Relaxed structures from a DFT study of interstitial Cu at the Σ5 (310)[001] symmetric tilt grain boundary in diamond-cubic Si

They can include metastable forms and reference structures, such as a clean host or a free molecule. Learned potentials proposed many of the starting structures, and made any amorphous part.

A periodic cell (CuSi144), relaxed in r2SCAN:
145
Lattice="5.4442 8.6081 0 -5.4442 8.6081 0 0 0 31.271" pbc="T T T"
Si -0.716 3.458 0.374
Si -0.716 12.066 0.375
Si -2.521 10.515 0.898
Si 2.923 10.516 0.899
Si -1.725 5.501 0.976
Si -1.725 14.109 0.976
Si -0.299 7.279 1.682
Si -0.299 15.887 1.682
Si 1.083 3.059 1.878
Si 1.083 11.667 1.879
Si -1.604 9.07 2.546
Si 3.841 9.07 2.546
Si 2.358 4.81 2.731
Si 2.359 13.419 2.731
Si 1.038 6.559 3.498
Si 1.038 15.167 3.498
Si -0.244 2.119 3.559
Si -0.244 10.727 3.559
Si -2.996 8.255 4.306
Si 2.448 8.255 4.306
Si -1.642 3.884 4.355
Si -1.642 12.492 4.356
Si -0.303 5.643 5.203
Si -0.303 14.251 5.202
Si -4.331 9.931 5.276
Si 1.112 9.929 5.276
Si -1.66 7.363 6.06
Si 3.785 7.364 6.06
Si -2.988 11.672 6.103
Si 2.454 11.671 6.1
Si 1.076 4.796 6.919
Si 1.076 13.403 6.918
Si -0.274 0.45 6.957
Si -0.276 9.057 6.958
Si -3.014 6.501 7.803
Si 2.431 6.504 7.804
Si -1.618 10.804 7.804
Si 3.825 10.805 7.8
Si -0.275 3.943 8.646
Si -0.272 12.552 8.648
Si -4.367 8.209 8.685
Si 1.075 8.21 8.688
Si -1.655 5.641 9.544
Si -2.986 9.937 9.507
Si 2.456 9.94 9.502
Si -1.654 14.249 9.542
Si 1.112 3.07 10.326
Si 1.12 11.686 10.329
Si -0.299 7.361 10.407
Si -0.298 15.971 10.401
Si 3.805 9.118 11.246
Si 2.449 4.745 11.289
Si -2.991 4.756 11.3
Si -1.635 9.123 11.253
Si -0.242 2.269 12.042
Si -0.235 10.883 12.041
Si 1.047 6.443 12.108
Si 1.054 15.073 12.107
Si -3.073 8.212 12.891
Si 2.366 8.194 12.877
Si -1.589 12.547 13.039
Si -1.594 3.933 13.051
Si -4.362 9.96 13.737
Si 1.101 9.959 13.723
Si -0.29 5.715 13.92
Si -0.294 14.337 13.904
Si -1.709 7.498 14.637
Si 3.727 7.498 14.633
Si -2.471 11.124 14.723
Si 2.946 11.095 14.7
Si -0.677 9.549 15.237
Si 4.737 9.539 15.236
Si 0.743 5.215 15.996
Si 0.759 13.848 15.969
Si -2.854 6.786 16.535
Si 2.545 6.762 16.513
Cu -0.824 11.987 16.459
Si 1.738 3.171 16.624
Si 1.781 11.788 16.601
Si 0.321 1.381 17.323
Si 0.364 9.968 17.329
Si -1.04 5.615 17.515
Si -1.069 14.234 17.504
Si -3.807 8.206 18.184
Si 1.669 8.183 18.211
Si -2.324 3.873 18.377
Si -2.366 12.476 18.41
Si -1.008 2.116 19.137
Si -1.009 10.718 19.142
Si 0.272 6.551 19.209
Si 0.285 15.15 19.194
Si 1.65 4.795 20.04
Si -2.423 9.024 19.951
Si 3.042 9.026 19.962
Si 1.675 13.392 20.001
Si 0.332 11.637 20.846
Si 0.32 3.024 20.856
Si 4.373 7.345 20.917
Si -1.083 7.356 20.923
Si -2.427 5.613 21.746
Si -3.755 9.918 21.709
Si 1.688 9.916 21.708
Si 3.024 5.615 21.758
Si -1.053 3.88 22.569
Si -5.137 8.223 22.604
Si 0.302 8.227 22.607
Si -1.045 12.485 22.564
Si -3.794 6.48 23.451
Si 1.649 6.484 23.454
Si -2.403 10.784 23.451
Si 3.036 10.785 23.453
Si 0.301 4.736 24.293
Si -1.048 9.08 24.335
Si 4.397 9.081 24.33
Si 0.302 13.343 24.293
Si 1.685 3.042 25.191
Si -2.428 7.351 25.153
Si 3.015 7.354 25.155
Si 1.683 11.649 25.194
Si 0.327 1.324 26.048
Si -1.085 5.61 25.976
Si -1.086 14.219 25.974
Si 0.326 9.932 26.053
Si -2.424 3.939 26.945
Si -3.778 8.176 26.896
Si 1.667 8.177 26.899
Si -2.425 12.548 26.945
Si 0.268 6.413 27.694
Si 0.267 15.021 27.692
Si -1.014 2.244 27.752
Si -1.016 10.853 27.754
Si -2.338 9.107 28.521
Si 3.108 9.107 28.523
Si 1.628 4.758 28.706
Si 1.628 13.366 28.706
Si -1.061 7.356 29.372
Si 4.384 7.355 29.372
Si 0.32 2.97 29.568
Si 0.32 11.578 29.569
Si -3.697 9.802 30.276
Si 1.748 9.802 30.277
Si -2.902 6.207 30.352
Si 2.542 6.207 30.353
Si -4.706 7.759 30.876
Si 0.738 7.759 30.876

A periodic cell (CuSi144), relaxed in r2SCAN:
145
Lattice="5.4442 8.6081 0 -5.4442 8.6081 0 0 0 31.271" pbc="T T T"
Si -0.737 3.446 0.387
Si -0.736 12.055 0.387
Si -2.541 10.504 0.911
Si 2.903 10.503 0.911
Si -1.747 5.488 0.988
Si -1.746 14.097 0.988
Si -0.321 7.265 1.695
Si -0.32 15.874 1.695
Si 1.061 3.045 1.891
Si 1.062 11.652 1.891
Si -1.627 9.056 2.557
Si 3.817 9.056 2.559
Si 2.337 4.796 2.744
Si 2.337 13.404 2.743
Si 1.014 6.543 3.511
Si 1.015 15.152 3.51
Si -0.267 2.105 3.572
Si -0.266 10.71 3.57
Si -3.02 8.24 4.317
Si 2.423 8.239 4.318
Si -1.667 3.868 4.369
Si -1.664 12.474 4.366
Si -0.328 5.626 5.215
Si -0.328 14.234 5.213
Si -4.358 9.912 5.289
Si 1.085 9.912 5.29
Si -1.686 7.347 6.072
Si 3.757 7.343 6.071
Si -3.012 11.653 6.109
Si 2.428 11.653 6.114
Si 1.053 4.773 6.926
Si 1.048 13.384 6.93
Si -0.303 9.04 6.972
Si 5.141 9.036 6.967
Si -3.043 6.485 7.811
Si 2.401 6.482 7.814
Si -1.65 10.784 7.817
Si 3.796 10.782 7.813
Si -0.292 3.914 8.651
Si -4.401 8.187 8.697
Si 1.047 8.187 8.699
Si -0.309 12.535 8.655
Si -1.663 5.617 9.531
Si -3.027 9.918 9.517
Si 2.425 9.918 9.515
Si -1.693 14.228 9.558
Si 1.077 3.052 10.35
Si 1.077 11.657 10.332
Si -0.322 7.333 10.416
Si -0.335 15.951 10.414
Si 2.409 4.732 11.31
Si -1.685 9.072 11.251
Si 3.771 9.098 11.266
Si 2.429 13.34 11.291
Si -0.27 2.24 12.071
Si 1.013 6.43 12.129
Si -0.286 10.849 12.051
Si 1.014 15.029 12.112
Si -3.108 8.158 12.897
Si 2.349 8.17 12.903
Si -1.608 3.921 13.095
Si -1.639 12.511 13.067
Cu 1.356 12.346 13.352
Si -4.376 9.912 13.748
Si 1.054 9.91 13.773
Si -0.296 14.268 13.93
Si -0.31 5.711 13.955
Si -1.746 7.476 14.657
Si 3.694 7.467 14.664
Si -2.541 11.072 14.73
Si 2.936 11.044 14.784
Si -0.747 9.523 15.264
Si 4.743 9.478 15.271
Si 0.721 5.206 16.031
Si 0.733 13.801 16.027
Si 1.73 3.163 16.63
Si -2.912 6.755 16.551
Si 2.525 6.756 16.557
Si 1.735 11.758 16.661
Si 0.316 1.38 17.348
Si 0.298 9.985 17.347
Si -1.077 5.603 17.536
Si -1.08 14.207 17.53
Si -3.828 8.195 18.207
Si 1.606 8.197 18.21
Si -2.345 3.853 18.405
Si -2.355 12.459 18.388
Si -1.027 2.099 19.16
Si 0.249 6.541 19.22
Si -1.035 10.711 19.16
Si 0.25 15.147 19.211
Si 1.648 4.778 20.015
Si -2.441 9.013 19.97
Si 3.001 9.015 19.966
Si 1.648 13.388 20.02
Si 0.311 3.02 20.864
Si -1.104 7.342 20.939
Si 4.339 7.341 20.931
Si 0.308 11.63 20.862
Si -3.777 9.909 21.723
Si 1.666 9.911 21.721
Si -2.45 5.603 21.764
Si 2.995 5.601 21.759
Si -1.068 3.872 22.577
Si -5.165 8.216 22.616
Si 0.282 8.218 22.619
Si -1.068 12.481 22.578
Si -3.819 6.473 23.465
Si 1.628 6.472 23.462
Si -2.423 10.776 23.463
Si 3.02 10.777 23.463
Si 0.28 4.727 24.306
Si -1.068 9.072 24.348
Si 4.375 9.072 24.346
Si 0.28 13.335 24.307
Si 1.665 3.034 25.203
Si -2.45 7.344 25.166
Si 2.994 7.343 25.165
Si 1.665 11.642 25.204
Si -1.106 5.602 25.988
Si -1.107 14.21 25.989
Si 0.307 1.316 26.062
Si 0.308 9.924 26.063
Si -3.798 8.168 26.91
Si 1.647 8.167 26.91
Si -2.445 3.931 26.957
Si -2.445 12.539 26.958
Si 0.247 6.404 27.705
Si 0.247 15.012 27.706
Si -1.034 2.236 27.765
Si -1.034 10.844 27.766
Si -2.356 9.098 28.534
Si 3.088 9.097 28.534
Si 1.607 4.749 28.718
Si 1.608 13.357 28.718
Si -1.081 7.346 29.385
Si 4.364 7.347 29.386
Si 0.3 2.96 29.581
Si 0.3 11.569 29.582
Si -3.717 9.792 30.289
Si 1.727 9.791 30.289
Si -2.922 6.197 30.365
Si 2.522 6.197 30.365
Si -4.726 7.749 30.889
Si 0.718 7.749 30.889

A periodic cell (CuSi144, net moment 0.3 μB), relaxed in r2SCAN:
145
Lattice="5.4442 8.6081 0 -5.4442 8.6081 0 0 0 31.271" pbc="T T T"
Si -0.737 3.444 0.39
Si -0.737 12.052 0.391
Si -2.542 10.501 0.914
Si 2.903 10.5 0.914
Si -1.747 5.485 0.991
Si -1.747 14.094 0.992
Si -0.321 7.263 1.698
Si -0.321 15.872 1.699
Si 1.061 3.042 1.895
Si 1.062 11.649 1.894
Si -1.627 9.053 2.561
Si 3.817 9.053 2.562
Si 2.336 4.793 2.747
Si 2.336 13.401 2.746
Si 1.013 6.54 3.514
Si 1.015 15.148 3.514
Si -0.268 2.101 3.575
Si -0.266 10.707 3.573
Si -3.019 8.236 4.321
Si 2.422 8.236 4.321
Si -1.667 3.864 4.372
Si -1.664 12.471 4.369
Si -0.328 5.622 5.218
Si -0.327 14.23 5.216
Si -4.357 9.908 5.291
Si 1.085 9.908 5.293
Si -1.685 7.343 6.076
Si 3.758 7.34 6.073
Si -3.012 11.649 6.113
Si 2.429 11.65 6.117
Si 1.054 4.77 6.93
Si 1.048 13.38 6.934
Si -0.302 9.037 6.976
Si 5.141 9.032 6.969
Si -3.042 6.481 7.815
Si 2.403 6.479 7.817
Si -1.649 10.781 7.82
Si 3.798 10.778 7.815
Si -0.292 3.909 8.654
Si -4.4 8.184 8.7
Si 1.049 8.184 8.702
Si -0.308 12.532 8.658
Si -1.66 5.614 9.536
Si -3.027 9.915 9.519
Si 2.426 9.914 9.518
Si -1.692 14.225 9.562
Si 1.078 11.653 10.335
Si 1.079 3.05 10.353
Si -0.32 7.331 10.42
Si -0.335 15.949 10.417
Si 2.411 4.731 11.315
Si -1.686 9.067 11.252
Si 3.773 9.098 11.267
Si 2.429 13.339 11.294
Si -0.269 2.239 12.073
Si 1.017 6.43 12.134
Si -0.289 10.844 12.052
Si 1.014 15.029 12.117
Si -3.106 8.158 12.9
Si 2.351 8.174 12.905
Si -1.601 3.921 13.101
Si -1.638 12.51 13.072
Cu 1.37 12.33 13.331
Si -4.374 9.914 13.75
Si 1.052 9.912 13.776
Si -0.298 14.271 13.935
Si -0.307 5.713 13.959
Si -1.744 7.478 14.661
Si 3.696 7.47 14.669
Si -2.54 11.073 14.734
Si 2.94 11.045 14.789
Si -0.746 9.526 15.269
Si 4.747 9.482 15.274
Si 0.723 5.209 16.036
Si 0.736 13.805 16.032
Si 1.732 3.165 16.634
Si -2.909 6.759 16.556
Si 2.528 6.758 16.562
Si 1.737 11.761 16.664
Si 0.318 1.383 17.352
Si 0.3 9.987 17.351
Si -1.075 5.606 17.54
Si -1.077 14.209 17.535
Si -3.827 8.198 18.212
Si 1.608 8.199 18.214
Si -2.344 3.856 18.409
Si -2.353 12.461 18.392
Si -1.027 2.102 19.163
Si 0.251 6.543 19.225
Si -1.034 10.713 19.164
Si 0.253 15.149 19.216
Si 1.649 4.779 20.018
Si -2.44 9.015 19.973
Si 3.002 9.017 19.97
Si 1.65 13.39 20.023
Si 0.312 3.021 20.867
Si -1.103 7.343 20.943
Si 4.34 7.342 20.935
Si 0.309 11.632 20.866
Si -3.777 9.91 21.726
Si 1.667 9.912 21.725
Si -2.449 5.605 21.768
Si 2.996 5.603 21.763
Si -1.068 3.873 22.581
Si -5.164 8.217 22.62
Si 0.282 8.219 22.623
Si -1.068 12.482 22.582
Si -3.819 6.474 23.468
Si 1.628 6.473 23.466
Si -2.423 10.777 23.467
Si 3.02 10.778 23.466
Si 0.28 4.728 24.309
Si 4.375 9.072 24.349
Si 0.28 13.336 24.311
Si -1.068 9.073 24.351
Si 1.665 3.034 25.207
Si -2.451 7.344 25.169
Si 2.994 7.343 25.168
Si 1.665 11.643 25.207
Si -1.107 5.602 25.991
Si -1.107 14.21 25.992
Si 0.307 1.316 26.065
Si 0.307 9.924 26.067
Si -3.798 8.167 26.914
Si 1.646 8.167 26.913
Si -2.445 3.931 26.961
Si -2.446 12.539 26.961
Si 0.246 6.404 27.709
Si 0.246 15.012 27.709
Si -1.035 2.235 27.769
Si -1.035 10.843 27.77
Si -2.357 9.097 28.538
Si 3.087 9.097 28.537
Si 1.607 4.748 28.721
Si 1.607 13.357 28.721
Si -1.082 7.345 29.389
Si 4.363 7.346 29.389
Si 0.3 2.959 29.584
Si 0.299 11.568 29.585
Si -3.718 9.791 30.292
Si 1.726 9.79 30.292
Si -2.923 6.196 30.369
Si 2.522 6.196 30.369
Si -4.727 7.748 30.893
Si 0.717 7.747 30.893

A periodic cell (CuSi144), relaxed in r2SCAN:
145
Lattice="5.4442 8.6081 0 -5.4442 8.6081 0 0 0 31.271" pbc="T T T"
Si -0.88 3.625 0.374
Si -0.881 12.233 0.375
Si -2.684 10.68 0.898
Si 2.76 10.681 0.897
Si -1.89 5.667 0.974
Si 3.554 5.667 0.974
Si -0.462 7.443 1.682
Si -0.463 16.051 1.681
Si 0.919 3.222 1.878
Si 0.919 11.83 1.878
Si -1.768 9.233 2.546
Si 3.676 9.233 2.545
Si 2.196 4.973 2.729
Si 2.197 13.58 2.73
Si 0.875 6.719 3.497
Si 0.875 15.327 3.496
Si -0.406 2.279 3.558
Si -0.406 10.888 3.559
Si -3.159 8.414 4.306
Si 2.285 8.415 4.304
Si -1.805 4.043 4.354
Si -1.805 12.652 4.353
Si -0.465 5.8 5.202
Si -0.464 14.409 5.2
Si -4.495 10.088 5.276
Si 0.949 10.087 5.276
Si -1.822 7.519 6.058
Si 3.624 7.521 6.055
Si -3.151 11.83 6.098
Si 2.294 11.829 6.099
Si 0.913 4.951 6.919
Si 0.914 13.559 6.917
Si -0.439 9.212 6.957
Si 5.007 9.213 6.957
Si -3.174 6.656 7.801
Si 2.272 6.658 7.796
Si -1.781 10.962 7.8
Si 3.664 10.961 7.802
Si -0.434 12.705 8.647
Si -0.435 4.098 8.651
Si -4.53 8.36 8.684
Si 0.916 8.361 8.682
Si -1.818 5.794 9.545
Si 3.626 5.792 9.537
Si -3.153 10.092 9.499
Si 2.292 10.092 9.501
Si 0.95 3.223 10.336
Si 0.954 11.836 10.332
Si -0.457 7.513 10.399
Si -0.461 16.119 10.4
Si -1.796 9.273 11.232
Si 3.638 9.265 11.24
Si 2.289 4.903 11.29
Si 2.29 13.512 11.3
Si -0.416 2.419 12.045
Si -0.407 11.036 12.044
Si 0.886 6.598 12.104
Si 0.883 15.21 12.108
Si -3.233 8.353 12.856
Si 2.2 8.35 12.871
Si -1.752 12.708 13.04
Si -1.765 4.08 13.058
Si 0.931 1.485 13.744
Si 0.92 10.097 13.723
Si -0.443 5.856 13.912
Si -0.463 14.499 13.921
Si -1.879 7.64 14.615
Si 3.556 7.67 14.634
Si -2.689 11.267 14.722
Si 2.735 11.261 14.705
Si -0.882 9.694 15.249
Si 4.55 9.719 15.244
Si 0.571 5.427 16.007
Cu -3.457 9.205 16.025
Si 0.539 13.994 16.006
Si -3.092 6.903 16.532
Si 2.372 6.973 16.528
Si 1.569 3.376 16.608
Si 1.577 11.97 16.605
Si 0.121 1.608 17.327
Si 0.158 10.189 17.318
Si -1.21 5.822 17.524
Si -1.247 14.412 17.512
Si -4.001 8.399 18.247
Si 1.463 8.406 18.189
Si -2.508 4.07 18.358
Si -2.515 12.658 18.37
Si -1.183 10.914 19.132
Si -1.198 2.325 19.162
Si 0.108 6.755 19.211
Si 0.075 15.328 19.205
Si 1.497 4.983 19.999
Si -2.582 9.226 19.971
Si 2.847 9.222 19.953
Si 1.497 13.587 19.995
Si 0.156 11.829 20.842
Si 0.16 3.23 20.855
Si -1.252 7.543 20.929
Si 4.184 7.549 20.922
Si -2.601 5.803 21.743
Si 2.845 5.804 21.745
Si -3.931 10.115 21.713
Si 1.512 10.111 21.708
Si -1.222 4.074 22.567
Si -5.313 8.416 22.603
Si 0.132 8.416 22.609
Si -1.217 12.681 22.56
Si -3.969 6.669 23.447
Si 2.869 10.974 23.448
Si 1.477 6.668 23.45
Si -2.572 10.977 23.45
Si 0.13 4.923 24.295
Si -1.219 9.268 24.335
Si 4.225 9.267 24.332
Si 0.132 13.53 24.292
Si -2.6 7.537 25.15
Si 1.515 3.229 25.191
Si 2.846 7.536 25.151
Si 1.515 11.836 25.19
Si 0.159 1.507 26.048
Si -1.257 5.795 25.976
Si 0.159 10.116 26.05
Si -1.255 14.402 25.974
Si -2.593 4.121 26.944
Si -3.947 8.357 26.895
Si 1.498 8.357 26.895
Si -2.592 12.729 26.944
Si 0.1 6.593 27.692
Si 0.1 15.2 27.692
Si -1.182 2.424 27.752
Si -1.183 11.032 27.753
Si -2.503 9.284 28.519
Si 2.941 9.284 28.519
Si 1.459 4.936 28.704
Si 1.459 13.543 28.705
Si -1.228 7.533 29.373
Si 4.216 7.532 29.372
Si 0.155 3.144 29.568
Si 0.154 11.753 29.569
Si -3.863 9.974 30.275
Si 1.582 9.975 30.275
Si -3.067 6.38 30.352
Si 2.377 6.381 30.352
Si -4.872 7.931 30.876
Si 0.572 7.932 30.876

A periodic cell (Si144), relaxed in r2SCAN:
144
Lattice="5.4442 8.6081 0 -5.4442 8.6081 0 0 0 31.271" pbc="T T T"
Si -0.71 3.459 0.374
Si -0.71 12.067 0.374
Si -2.515 10.515 0.898
Si 2.929 10.516 0.898
Si -1.72 5.502 0.975
Si -1.72 14.11 0.975
Si -0.292 7.279 1.682
Si -0.292 15.887 1.682
Si 1.088 3.057 1.879
Si 1.088 11.665 1.879
Si -1.599 9.068 2.547
Si 3.845 9.068 2.547
Si 2.365 4.808 2.731
Si 2.365 13.416 2.731
Si 1.042 6.554 3.5
Si 1.042 15.163 3.5
Si -0.238 2.115 3.56
Si -0.238 10.723 3.56
Si -2.99 8.25 4.309
Si 2.454 8.249 4.309
Si -1.638 3.878 4.357
Si -1.638 12.486 4.357
Si -0.298 5.635 5.204
Si -0.298 14.243 5.204
Si -4.329 9.921 5.279
Si 1.115 9.921 5.279
Si -1.656 7.354 6.064
Si 3.788 7.353 6.064
Si -2.985 11.662 6.103
Si 2.46 11.662 6.103
Si 1.077 4.783 6.921
Si 1.077 13.391 6.921
Si -0.271 0.438 6.962
Si -0.271 9.046 6.962
Si -3.011 6.488 7.807
Si 2.433 6.488 7.807
Si -1.617 10.791 7.807
Si 3.827 10.792 7.807
Si -0.271 3.929 8.651
Si -4.367 8.192 8.692
Si 1.077 8.192 8.692
Si -0.271 12.537 8.651
Si -1.657 5.622 9.549
Si -2.985 9.921 9.51
Si 2.459 9.921 9.51
Si -1.657 14.23 9.549
Si 1.115 3.054 10.335
Si 1.115 11.663 10.335
Si -0.299 7.341 10.409
Si -0.299 15.949 10.409
Si 2.453 4.726 11.305
Si -1.639 9.098 11.257
Si 3.805 9.098 11.257
Si 2.453 13.335 11.305
Si -0.24 2.253 12.053
Si 1.042 6.422 12.114
Si -0.24 10.861 12.053
Si 1.042 15.03 12.114
Si -3.081 8.169 12.882
Si 2.363 8.169 12.882
Si -1.6 3.909 13.066
Si -1.6 12.517 13.066
Si -4.357 9.92 13.735
Si 1.087 9.92 13.734
Si -0.293 5.699 13.931
Si -0.293 14.307 13.931
Si -1.721 7.476 14.638
Si 3.723 7.476 14.638
Si -2.516 11.071 14.715
Si 2.928 11.07 14.715
Si -0.711 9.519 15.239
Si 4.733 9.519 15.239
Si 0.742 5.216 16.009
Si 0.743 13.824 16.01
Si -2.897 6.768 16.534
Si 2.547 6.768 16.534
Si 1.753 3.173 16.611
Si 1.753 11.781 16.611
Si 0.324 1.396 17.318
Si 0.324 10.004 17.318
Si -1.056 5.618 17.515
Si -1.056 14.226 17.514
Si -3.812 8.216 18.183
Si 1.632 8.215 18.183
Si -2.332 3.868 18.367
Si -2.333 12.476 18.367
Si -1.01 2.121 19.135
Si -1.01 10.729 19.135
Si 0.271 6.56 19.196
Si 0.271 15.169 19.196
Si -2.422 9.034 19.944
Si 3.023 9.034 19.944
Si 1.671 4.797 19.993
Si 1.671 13.405 19.992
Si 0.33 3.04 20.84
Si 0.33 11.648 20.839
Si -1.083 7.362 20.914
Si 4.361 7.362 20.914
Si -2.428 5.621 21.739
Si 3.017 5.621 21.739
Si -3.756 9.93 21.7
Si 1.688 9.93 21.7
Si -1.046 3.892 22.556
Si -5.141 8.237 22.598
Si 0.303 8.237 22.597
Si -1.045 12.5 22.556
Si -3.795 6.491 23.442
Si 1.649 6.492 23.442
Si -2.401 10.795 23.442
Si 3.043 10.796 23.442
Si 0.303 4.746 24.287
Si -1.045 9.091 24.328
Si 4.399 9.091 24.328
Si 0.303 13.354 24.287
Si -2.427 7.362 25.146
Si 3.017 7.362 25.146
Si 1.689 3.053 25.185
Si 1.689 11.661 25.185
Si 0.331 1.334 26.044
Si -1.083 5.62 25.97
Si 0.331 9.942 26.045
Si -1.083 14.228 25.97
Si -2.421 3.948 26.94
Si -3.773 8.185 26.892
Si 1.671 8.185 26.892
Si -2.421 12.556 26.94
Si -1.01 2.253 27.749
Si 0.271 6.421 27.689
Si -1.01 10.861 27.749
Si 0.272 15.029 27.688
Si -2.332 9.114 28.518
Si 3.113 9.114 28.518
Si 1.632 4.765 28.702
Si 1.632 13.373 28.702
Si -1.055 7.363 29.37
Si 4.389 7.363 29.37
Si 0.325 2.976 29.567
Si 0.325 11.584 29.566
Si -3.691 9.807 30.274
Si 1.753 9.807 30.274
Si -2.896 6.212 30.351
Si 2.549 6.212 30.351
Si -4.701 7.764 30.875
Si 0.743 7.764 30.875
